Relaxed structures from a DFT study of W at the Σ5 (210)[001] symmetric tilt grain boundary in fcc Ir

They can include metastable forms and reference structures, such as a clean host or a free molecule. Learned potentials proposed many of the starting structures, and made any amorphous part.

A periodic cell (Ir149W), relaxed in r2SCAN with the first 25 atoms held:
150
Lattice="9.6125 4.2988 0 0 8.5976 0 0 0 26.6006" pbc="T T T"
Ir 0 0.479 1.174
Ir 1.923 4.778 1.174
Ir 5.767 4.778 1.174
Ir 3.845 9.077 1.174
Ir 7.69 9.077 1.174
Ir 0 3.017 1.84
Ir 3.845 3.017 1.84
Ir 1.923 7.316 1.84
Ir 5.767 7.316 1.84
Ir 7.69 11.615 1.84
Ir 0 2.996 24.702
Ir 3.845 2.996 24.702
Ir 1.923 7.295 24.702
Ir 5.767 7.295 24.702
Ir 7.69 11.594 24.702
Ir 0 0.45 25.368
Ir 1.923 4.749 25.368
Ir 5.767 4.749 25.368
Ir 3.845 9.048 25.368
Ir 7.69 9.048 25.368
Ir 1.922 2.208 26.577
Ir 0 6.507 26.577
Ir 3.845 6.507 26.577
Ir 7.69 6.507 26.577
Ir 5.767 10.806 26.577
Ir 1.923 1.302 2.747
Ir 0 5.6 2.748
Ir 3.845 5.601 2.747
Ir 7.69 5.6 2.748
Ir 5.767 9.899 2.747
Ir 1.922 3.861 3.644
Ir 5.767 3.861 3.644
Ir 0 8.159 3.643
Ir 3.845 8.159 3.644
Ir 7.689 8.16 3.644
Ir 3.845 2.16 4.45
Ir 0 2.16 4.451
Ir 1.922 6.459 4.452
Ir 5.767 6.459 4.452
Ir 7.689 10.758 4.451
Ir -0.001 4.736 5.324
Ir 3.844 4.735 5.326
Ir 7.69 4.736 5.324
Ir 1.922 9.034 5.326
Ir 5.766 9.035 5.326
Ir 1.922 3.022 6.229
Ir 5.768 3.022 6.229
Ir -0.001 7.32 6.229
Ir 3.845 7.32 6.229
Ir 7.69 7.32 6.229
Ir -0.001 1.314 7.006
Ir 1.922 5.613 7.007
Ir 5.768 5.613 7.007
Ir 3.845 9.913 7.007
Ir 7.69 9.912 7.006
Ir 0 3.897 7.912
Ir 3.845 3.896 7.913
Ir 7.69 3.897 7.913
Ir 1.923 8.196 7.911
Ir 5.768 8.196 7.911
Ir 1.922 2.176 8.787
Ir 0 6.474 8.785
Ir 3.845 6.472 8.788
Ir 7.689 6.474 8.784
Ir 5.767 10.774 8.787
Ir 0 0.475 9.59
Ir 1.922 4.775 9.593
Ir 5.766 4.776 9.592
Ir 3.844 9.075 9.583
Ir 7.689 9.073 9.59
Ir 3.845 3.036 10.494
Ir 1.924 7.332 10.487
Ir 5.765 7.332 10.487
Ir 9.61 7.325 10.49
Ir 7.691 11.624 10.49
Ir 1.919 1.312 11.4
Ir 0.006 5.607 11.394
Ir 3.844 5.616 11.406
Ir 7.683 5.607 11.395
Ir 5.769 9.909 11.4
Ir 3.845 8.184 12.05
Ir 1.917 3.858 12.068
Ir 5.772 3.858 12.068
Ir 0.001 8.155 12.064
Ir 7.688 8.155 12.064
Ir 9.585 6.403 13.229
Ir 7.717 10.701 13.23
Ir 3.845 2.078 13.285
Ir 1.918 6.394 13.296
Ir 5.772 6.394 13.296
Ir 1.923 3.819 14.475
Ir 5.769 3.819 14.475
Ir 0.004 8.108 14.474
Ir 3.846 8.072 14.465
Ir 7.688 8.107 14.474
Ir 3.846 5.584 15.137
Ir 7.715 5.561 15.127
Ir 9.589 9.86 15.127
Ir 1.927 1.28 15.156
Ir 5.765 9.878 15.156
Ir -0.001 3.001 16.054
Ir 3.845 2.977 16.052
Ir 1.935 7.299 16.051
Ir 5.756 7.3 16.051
Ir 7.692 11.599 16.053
Ir 0 0.434 16.942
Ir 1.922 4.732 16.948
Ir 5.769 4.732 16.948
W 3.845 9.034 16.917
Ir 7.691 9.032 16.942
Ir 1.933 2.123 17.745
Ir 3.845 6.439 17.75
Ir 5.759 10.721 17.745
Ir 7.693 6.438 17.755
Ir 9.61 10.736 17.755
Ir 3.846 3.841 18.636
Ir 7.709 3.884 18.638
Ir 1.935 8.16 18.614
Ir 5.756 8.159 18.613
Ir 9.594 8.182 18.639
Ir 0.007 1.273 19.528
Ir 1.923 5.575 19.526
Ir 5.766 5.575 19.526
Ir 3.845 9.866 19.495
Ir 7.683 9.87 19.528
Ir 1.92 2.98 20.308
Ir 5.772 2.98 20.307
Ir 3.846 7.286 20.31
Ir 7.706 7.275 20.327
Ir 9.598 11.574 20.327
Ir 0.001 4.704 21.218
Ir 3.845 4.702 21.212
Ir 7.689 4.704 21.218
Ir 1.925 9.001 21.211
Ir 5.764 9.001 21.211
Ir 0.003 2.126 22.085
Ir 3.846 2.133 22.104
Ir 1.925 6.429 22.085
Ir 5.766 6.429 22.085
Ir 7.687 10.724 22.085
Ir 1.923 3.83 22.895
Ir 5.768 3.831 22.895
Ir 0.002 8.125 22.898
Ir 3.845 8.132 22.892
Ir 7.689 8.126 22.898
Ir 1.919 1.275 23.789
Ir 3.845 5.573 23.79
Ir 7.691 5.574 23.793
Ir 5.771 9.872 23.789
Ir 9.611 9.874 23.793

A periodic cell (Ir149W), relaxed in r2SCAN with the first 25 atoms held:
150
Lattice="9.6125 4.2988 0 0 8.5976 0 0 0 26.6006" pbc="T T T"
Ir 0 0.479 1.174
Ir 1.923 4.778 1.174
Ir 5.767 4.778 1.174
Ir 3.845 9.077 1.174
Ir 7.69 9.077 1.174
Ir 0 3.017 1.84
Ir 3.845 3.017 1.84
Ir 1.923 7.316 1.84
Ir 5.767 7.316 1.84
Ir 7.69 11.615 1.84
Ir 0 2.996 24.702
Ir 3.845 2.996 24.702
Ir 1.923 7.295 24.702
Ir 5.767 7.295 24.702
Ir 7.69 11.594 24.702
Ir 0 0.45 25.368
Ir 1.923 4.749 25.368
Ir 5.767 4.749 25.368
Ir 3.845 9.048 25.368
Ir 7.69 9.048 25.368
Ir 1.922 2.208 26.577
Ir 0 6.507 26.577
Ir 3.845 6.507 26.577
Ir 7.69 6.507 26.577
Ir 5.767 10.806 26.577
Ir 1.921 1.3 2.747
Ir 0 5.599 2.747
Ir 7.689 5.599 2.747
Ir 5.769 9.898 2.747
Ir 3.845 5.596 2.755
Ir 1.921 3.857 3.645
Ir 5.769 3.857 3.645
Ir -0.001 8.157 3.643
Ir 3.845 8.157 3.644
Ir 7.69 8.157 3.643
Ir 3.845 2.156 4.449
Ir 1.921 6.457 4.451
Ir 5.768 6.457 4.451
Ir 9.611 6.455 4.45
Ir 7.691 10.754 4.45
Ir -0.001 4.732 5.326
Ir 3.844 4.731 5.325
Ir 7.69 4.732 5.326
Ir 1.921 9.031 5.326
Ir 5.767 9.031 5.327
Ir 1.919 3.016 6.231
Ir 5.77 3.016 6.232
Ir 3.845 7.316 6.23
Ir 7.69 7.314 6.228
Ir 9.611 11.614 6.228
Ir 0 1.306 7.007
Ir 1.922 5.607 7.006
Ir 5.767 5.607 7.006
Ir 3.845 9.909 7.01
Ir 7.689 9.903 7.007
Ir 0.004 3.885 7.915
Ir 3.845 3.895 7.898
Ir 7.685 3.885 7.914
Ir 1.924 8.188 7.916
Ir 5.766 8.189 7.916
Ir 1.925 2.164 8.79
Ir 0.002 6.464 8.781
Ir 3.845 6.463 8.789
Ir 7.687 6.464 8.781
Ir 5.764 10.762 8.79
Ir 1.926 4.76 9.595
Ir 5.763 4.76 9.596
Ir 9.598 4.756 9.581
Ir 3.844 9.065 9.592
Ir 7.703 9.055 9.581
Ir 0.004 3.013 10.49
Ir 3.844 3.003 10.546
Ir 1.923 7.318 10.495
Ir 5.766 7.319 10.495
Ir 7.685 11.61 10.49
Ir 1.94 1.298 11.43
Ir 3.844 5.578 11.393
Ir 7.705 5.609 11.39
Ir 5.748 9.895 11.431
Ir 9.595 9.908 11.39
Ir 1.912 3.853 12.064
Ir 5.776 3.852 12.064
Ir 7.691 8.147 12.065
Ir 3.845 8.15 12.063
Ir 9.61 12.445 12.065
Ir 0.004 2.101 13.27
W 3.844 2.073 13.272
Ir 1.921 6.394 13.272
Ir 5.769 6.394 13.271
Ir 7.686 10.699 13.271
Ir 1.916 3.836 14.475
Ir 5.776 3.836 14.475
Ir 0 8.13 14.474
Ir 3.846 8.135 14.475
Ir 7.692 8.13 14.474
Ir 1.941 1.285 15.11
Ir 3.846 5.565 15.147
Ir 5.75 9.882 15.11
Ir 7.708 5.597 15.151
Ir 9.596 9.895 15.151
Ir 0.005 2.998 16.049
Ir 3.845 2.988 15.995
Ir 1.925 7.304 16.044
Ir 5.767 7.304 16.044
Ir 7.686 11.596 16.049
Ir 1.927 4.742 16.942
Ir 5.764 4.742 16.942
Ir 3.845 9.047 16.946
Ir 9.599 4.738 16.957
Ir 7.704 9.037 16.957
Ir 1.926 2.146 17.75
Ir 0.003 6.445 17.758
Ir 3.845 6.444 17.752
Ir 7.688 6.445 17.758
Ir 5.765 10.744 17.75
Ir 0.005 3.867 18.626
Ir 3.846 3.877 18.643
Ir 7.686 3.867 18.626
Ir 1.924 8.17 18.625
Ir 5.767 8.171 18.625
Ir 0 1.285 19.531
Ir 1.922 5.586 19.533
Ir 5.768 5.587 19.533
Ir 3.845 9.888 19.528
Ir 7.689 9.883 19.532
Ir 1.92 2.994 20.308
Ir 5.772 2.994 20.307
Ir 0 7.293 20.311
Ir 3.846 7.295 20.309
Ir 7.692 7.293 20.311
Ir 0 4.71 21.214
Ir 3.845 4.709 21.215
Ir 7.69 4.71 21.214
Ir 1.922 9.009 21.214
Ir 5.768 9.009 21.213
Ir -0.001 2.133 22.09
Ir 3.845 2.133 22.091
Ir 1.922 6.434 22.089
Ir 5.769 6.434 22.089
Ir 7.691 10.731 22.09
Ir 1.921 3.833 22.894
Ir 5.769 3.833 22.894
Ir 0 8.133 22.896
Ir 3.845 8.133 22.895
Ir 7.691 8.133 22.896
Ir 1.921 1.277 23.792
Ir 0 5.576 23.792
Ir 3.845 5.573 23.785
Ir 7.689 5.575 23.791
Ir 5.769 9.874 23.792

A slab (Ir149W), relaxed in r2SCAN with the first 25 atoms held:
150
Lattice="9.6125 4.2988 0 0 8.5976 0 0 0 38" pbc="T T F"
Ir 3.841 2.992 17.566
Ir 1.919 7.29 17.566
Ir 5.764 7.291 17.566
Ir 9.609 7.291 17.566
Ir 7.686 11.589 17.566
Ir 1.919 4.738 18.228
Ir 5.764 4.738 18.228
Ir 9.609 4.738 18.228
Ir 3.841 9.037 18.228
Ir 7.686 9.037 18.228
Ir 1.919 2.225 19.44
Ir 3.841 6.523 19.44
Ir 7.686 6.523 19.44
Ir 5.764 10.822 19.44
Ir 9.609 10.822 19.44
Ir 1.919 4.814 20.633
Ir 5.764 4.814 20.633
Ir 9.609 4.814 20.633
Ir 3.841 9.113 20.633
Ir 7.686 9.113 20.633
Ir 3.841 3.043 21.301
Ir 1.919 7.341 21.301
Ir 5.764 7.341 21.301
Ir 9.609 7.341 21.301
Ir 7.686 11.64 21.301
Ir 0.004 2.079 6.503
Ir 3.845 2.125 6.472
Ir 1.927 6.44 6.495
Ir 5.763 6.441 6.495
Ir 7.684 10.678 6.502
Ir 1.906 3.831 7.218
Ir 5.78 3.831 7.219
Ir 3.842 8.143 7.224
Ir 7.712 8.109 7.227
Ir 9.586 12.407 7.226
Ir 1.93 1.241 8.011
Ir 0 5.525 7.998
Ir 3.843 5.534 8.02
Ir 7.686 5.526 7.999
Ir 5.756 9.839 8.013
W 3.843 3.009 8.842
Ir 1.921 7.306 8.926
Ir 5.766 7.305 8.926
Ir 9.611 7.304 8.921
Ir 7.688 11.603 8.92
Ir 1.945 4.709 9.784
Ir 5.74 4.71 9.785
Ir 9.608 4.731 9.798
Ir 3.843 9.044 9.778
Ir 7.69 9.03 9.798
Ir 1.932 2.131 10.599
Ir 3.842 6.411 10.621
Ir 7.706 6.444 10.619
Ir 5.753 10.729 10.6
Ir 9.592 10.744 10.62
Ir 0.003 3.85 11.481
Ir 3.842 3.838 11.485
Ir 7.681 3.85 11.481
Ir 1.92 8.146 11.487
Ir 5.765 8.146 11.487
Ir 1.915 5.557 12.357
Ir 5.768 5.556 12.357
Ir 9.595 5.555 12.379
Ir 3.841 9.864 12.365
Ir 7.7 9.853 12.379
Ir 1.918 2.973 13.168
Ir 5.767 2.973 13.168
Ir 3.842 7.275 13.167
Ir 7.685 7.276 13.177
Ir 9.611 11.575 13.177
Ir 3.842 4.703 14.095
Ir 7.685 4.699 14.081
Ir 1.919 9.001 14.082
Ir 5.764 9.002 14.082
Ir 9.611 8.997 14.081
Ir 3.842 2.122 14.938
Ir 1.919 6.418 14.936
Ir 5.765 6.418 14.937
Ir 9.608 6.416 14.941
Ir 7.687 10.715 14.942
Ir 1.915 3.821 15.752
Ir 5.769 3.821 15.751
Ir 3.842 8.119 15.751
Ir 7.686 8.118 15.754
Ir 9.61 12.416 15.754
Ir 3.841 5.569 16.648
Ir 1.918 1.274 16.655
Ir 7.685 5.572 16.656
Ir 5.763 9.872 16.655
Ir 9.609 9.87 16.657
Ir 1.919 1.322 22.217
Ir 3.841 5.621 22.217
Ir 7.686 5.622 22.217
Ir 5.763 9.92 22.217
Ir 9.608 9.921 22.217
Ir 1.92 3.885 23.098
Ir 5.765 3.884 23.098
Ir 3.842 8.183 23.098
Ir 7.687 8.184 23.098
Ir 9.609 12.482 23.098
Ir 3.841 2.182 23.914
Ir 1.918 6.48 23.914
Ir 5.763 6.481 23.914
Ir 9.608 6.481 23.914
Ir 7.686 10.779 23.914
Ir 3.842 4.752 24.798
Ir 7.687 4.752 24.798
Ir 1.92 9.051 24.798
Ir 5.764 9.051 24.798
Ir 9.61 9.051 24.798
Ir 1.919 3.038 25.673
Ir 5.764 3.038 25.673
Ir 3.841 7.337 25.673
Ir 7.686 7.337 25.673
Ir 9.609 11.635 25.673
Ir 1.919 5.63 26.498
Ir 5.764 5.63 26.498
Ir 9.61 5.63 26.498
Ir 3.842 9.928 26.498
Ir 7.687 9.928 26.498
Ir 3.842 3.906 27.381
Ir 7.687 3.906 27.381
Ir 1.919 8.205 27.381
Ir 5.764 8.205 27.381
Ir 9.609 8.205 27.381
Ir 1.92 2.207 28.216
Ir 3.843 6.506 28.216
Ir 7.688 6.506 28.216
Ir 5.765 10.805 28.216
Ir 9.61 10.805 28.216
Ir 1.919 4.79 29.069
Ir 5.764 4.79 29.069
Ir 9.609 4.79 29.069
Ir 3.841 9.089 29.069
Ir 7.686 9.089 29.069
Ir 3.844 3.008 30.011
Ir 1.921 7.307 30.011
Ir 5.766 7.307 30.011
Ir 9.611 7.307 30.011
Ir 7.689 11.606 30.011
Ir 1.921 1.306 30.764
Ir 3.843 5.605 30.764
Ir 7.688 5.605 30.764
Ir 5.766 9.904 30.764
Ir 9.611 9.904 30.764
Ir 1.922 3.89 31.5
Ir 5.767 3.89 31.5
Ir -0.001 8.189 31.5
Ir 3.844 8.189 31.5
Ir 7.689 8.189 31.5

A slab (Ir149W), relaxed in r2SCAN with the first 25 atoms held:
150
Lattice="9.6125 4.2988 0 0 8.5976 0 0 0 38" pbc="T T F"
Ir 3.841 2.992 17.566
Ir 1.919 7.29 17.566
Ir 5.764 7.291 17.566
Ir 9.609 7.291 17.566
Ir 7.686 11.589 17.566
Ir 1.919 4.738 18.228
Ir 5.764 4.738 18.228
Ir 9.609 4.738 18.228
Ir 3.841 9.037 18.228
Ir 7.686 9.037 18.228
Ir 1.919 2.225 19.44
Ir 3.841 6.523 19.44
Ir 7.686 6.523 19.44
Ir 5.764 10.822 19.44
Ir 9.609 10.822 19.44
Ir 1.919 4.814 20.633
Ir 5.764 4.814 20.633
Ir 9.609 4.814 20.633
Ir 3.841 9.113 20.633
Ir 7.686 9.113 20.633
Ir 3.841 3.043 21.301
Ir 1.919 7.341 21.301
Ir 5.764 7.341 21.301
Ir 9.609 7.341 21.301
Ir 7.686 11.64 21.301
Ir 0.001 2.11 6.498
Ir 3.846 2.11 6.498
Ir 1.923 6.409 6.498
Ir 5.768 6.409 6.498
Ir 7.691 10.708 6.498
Ir 1.922 3.818 7.243
Ir 5.767 3.818 7.243
Ir -0.001 8.117 7.243
Ir 3.844 8.117 7.243
Ir 7.689 8.117 7.243
Ir 1.922 1.221 7.984
Ir -0.001 5.52 7.984
Ir 3.844 5.52 7.984
Ir 7.689 5.52 7.984
Ir 5.767 9.819 7.984
Ir 3.844 3.004 8.925
Ir 1.921 7.303 8.925
Ir 5.766 7.303 8.925
Ir 9.611 7.303 8.925
Ir 7.689 11.602 8.925
Ir 1.921 4.724 9.799
Ir 5.766 4.724 9.799
Ir 9.611 4.724 9.799
Ir 3.844 9.023 9.799
Ir 7.689 9.023 9.799
Ir 1.921 2.12 10.61
Ir 3.844 6.419 10.61
Ir 7.688 6.419 10.61
Ir 5.766 10.718 10.61
Ir 9.611 10.718 10.61
Ir 3.843 3.843 11.49
Ir 7.688 3.843 11.49
Ir 1.92 8.142 11.49
Ir 5.766 8.142 11.49
Ir 9.611 8.142 11.49
Ir 1.919 5.558 12.368
Ir 5.765 5.558 12.368
Ir 9.609 5.558 12.368
Ir 3.842 9.856 12.368
Ir 7.687 9.856 12.368
Ir 1.92 2.971 13.17
Ir 5.766 2.971 13.17
Ir 3.843 7.27 13.17
Ir 7.688 7.27 13.17
Ir 9.61 11.569 13.17
Ir 3.842 4.697 14.084
Ir 7.687 4.697 14.085
Ir 1.92 8.996 14.085
Ir 5.765 8.996 14.085
Ir 9.61 8.996 14.085
Ir 3.842 2.117 14.94
Ir 1.92 6.415 14.941
Ir 5.765 6.415 14.941
Ir 9.61 6.416 14.94
Ir 7.687 10.714 14.94
Ir 1.92 3.817 15.751
Ir 5.764 3.817 15.751
Ir 3.842 8.116 15.751
Ir 7.687 8.116 15.751
Ir 9.609 12.415 15.751
Ir 1.919 1.272 16.656
Ir 3.841 5.57 16.656
Ir 7.686 5.571 16.656
Ir 5.763 9.869 16.656
Ir 9.608 9.87 16.656
Ir 1.919 1.323 22.217
Ir 3.841 5.623 22.214
Ir 7.685 5.621 22.218
Ir 5.763 9.92 22.217
Ir 9.61 9.92 22.217
Ir 1.917 3.884 23.098
Ir 5.768 3.884 23.098
Ir 3.842 8.184 23.097
Ir 7.688 8.183 23.096
Ir 9.609 12.482 23.096
Ir 3.841 2.184 23.915
Ir 1.917 6.48 23.919
Ir 5.765 6.48 23.919
Ir 9.608 6.478 23.913
Ir 7.686 10.777 23.913
Ir 7.686 4.749 24.802
Ir 3.842 4.76 24.776
Ir 9.611 9.048 24.802
Ir 1.92 9.051 24.8
Ir 5.765 9.051 24.8
Ir 1.924 3.038 25.677
Ir 5.759 3.038 25.676
Ir 3.841 7.333 25.673
Ir 7.686 7.335 25.672
Ir 9.61 11.634 25.672
Ir 1.921 5.625 26.505
Ir 5.764 5.624 26.505
Ir 9.598 5.622 26.488
Ir 3.842 9.922 26.496
Ir 7.699 9.921 26.488
Ir 0.004 3.907 27.381
Ir 3.842 3.89 27.406
Ir 7.681 3.907 27.381
Ir 1.92 8.2 27.383
Ir 5.765 8.2 27.383
Ir 1.931 2.202 28.218
Ir 3.843 6.492 28.21
Ir 7.704 6.515 28.214
Ir 5.756 10.801 28.218
Ir 9.595 10.814 28.214
Ir 0 0.486 29.068
Ir 1.935 4.778 29.084
Ir 5.749 4.777 29.083
Ir 3.842 9.104 29.069
Ir 7.685 9.084 29.067
Ir 0.029 3.001 30.021
Ir 1.92 7.307 30.02
Ir 5.768 7.307 30.019
Ir 7.659 11.598 30.021
W 3.845 3.046 30.052
Ir 1.93 1.301 30.757
Ir 3.844 5.648 30.751
Ir 7.703 5.603 30.751
Ir 5.757 9.899 30.757
Ir 9.596 9.902 30.752
Ir 1.969 3.854 31.517
Ir 5.72 3.855 31.518
Ir 7.718 8.157 31.492
Ir 3.845 8.258 31.512
Ir 9.584 12.456 31.492
